Tetragonal CoPd7Si2 from first principles

This crystal was built from MnPt7Si2 (I4/mmm; itself a constructed crystal) by replacing Mn by Co, then replacing Pt by Pd.

How was it computed?
r2SCAN: meta-GGA DFT (VASP), gave the structure
PBEsol: plane-wave DFT (VASP), relaxed for itself
PBEsol+SOC: plane-wave DFT (VASP), at the r2SCAN geometry

Computing times, on virtual CPUs of a shared Intel Xeon server
Method | k-points | One run
r2SCAN (VASP) | 8×8×8 | not given
PBEsol (VASP) | 8×8×8 | not given
PBEsol+SOC (VASP) | 8×8×8 | not given
MS0 (VASP) | 8×8×8 | not given
PBEsol+DMFT (w2dynamics) | 10×10×10 | 15 min on 16 CPUs
One run is the wall time to compute the 10-atom cell from scratch, at fixed geometry with those k-points, plus any analysis of its bands, orbitals and charges, which differs between methods. DMFT's k-points and times are for primitive cells, which can have fewer atoms, and one run covers its bands and all the iterations of its loop.

In a related crystal, the formation energy and density of states at E_F still moved on a denser k-mesh. r2SCAN tends to overstate a metal's moments. The density of states is a broadened average over interpolated bands, and can be 20% or more from the value at the Fermi level itself. The spins were started parallel, and another order may lie lower.

Where are the atoms?
The crystal is tetragonal (I4/mmm). Its primitive cell in POSCAR format:
CoPd7Si2
1.0
0 0 -3.928
0 -3.928 0
-9.6635 1.964 -1.964
Si Co Pd
2 1 7
Direct
0.3276 0.6724 0.3447
0.6724 0.3276 0.6553
0 0 0
0.5 0.5 0
0.75 0.75 0.5
0.25 0.25 0.5
0.6009 0.8991 0.7982
0.3991 0.1009 0.2018
0.1009 0.3991 0.7982
0.8991 0.6009 0.2018

What does the calculation predict?
Method | Formation energy (eV/atom) | Spin moment per atom (μB) | Volume per atom (Å³) | Density of states at E_F (states/eV per atom)
r2SCAN | −0.418 | 0.26 | 14.91 | 0.56
PBEsol | −0.406 | 0.25 | 14.55 | 0.65
PBEsol+SOC | n/a | 0.25 | n/a | 0.68

It has no band gap in r2SCAN, and the states at the Fermi level are mainly Pd d and Co d. MS0 in the program VASP disagrees on the density of states at E_F, giving 0.31 states/eV per atom. Dynamical mean-field theory (PBEsol+DMFT in w2dynamics; U = 7.3 eV and J = 0.88 eV on Co d; U = 5.1 eV and J = 0.7 eV on Pd d) describes the paramagnet at 600 K. Such results depend on U and J. The paramagnet is a metal whose carriers scatter off the localised d electrons of Co, so no mass enhancement is given. It has unscreened d moments of up to 1.9 μB.

What is known of its stability?
At 0 K, the machine-learned potential MACE-MPA-0 finds no imaginary vibration in a supercell of 40 atoms.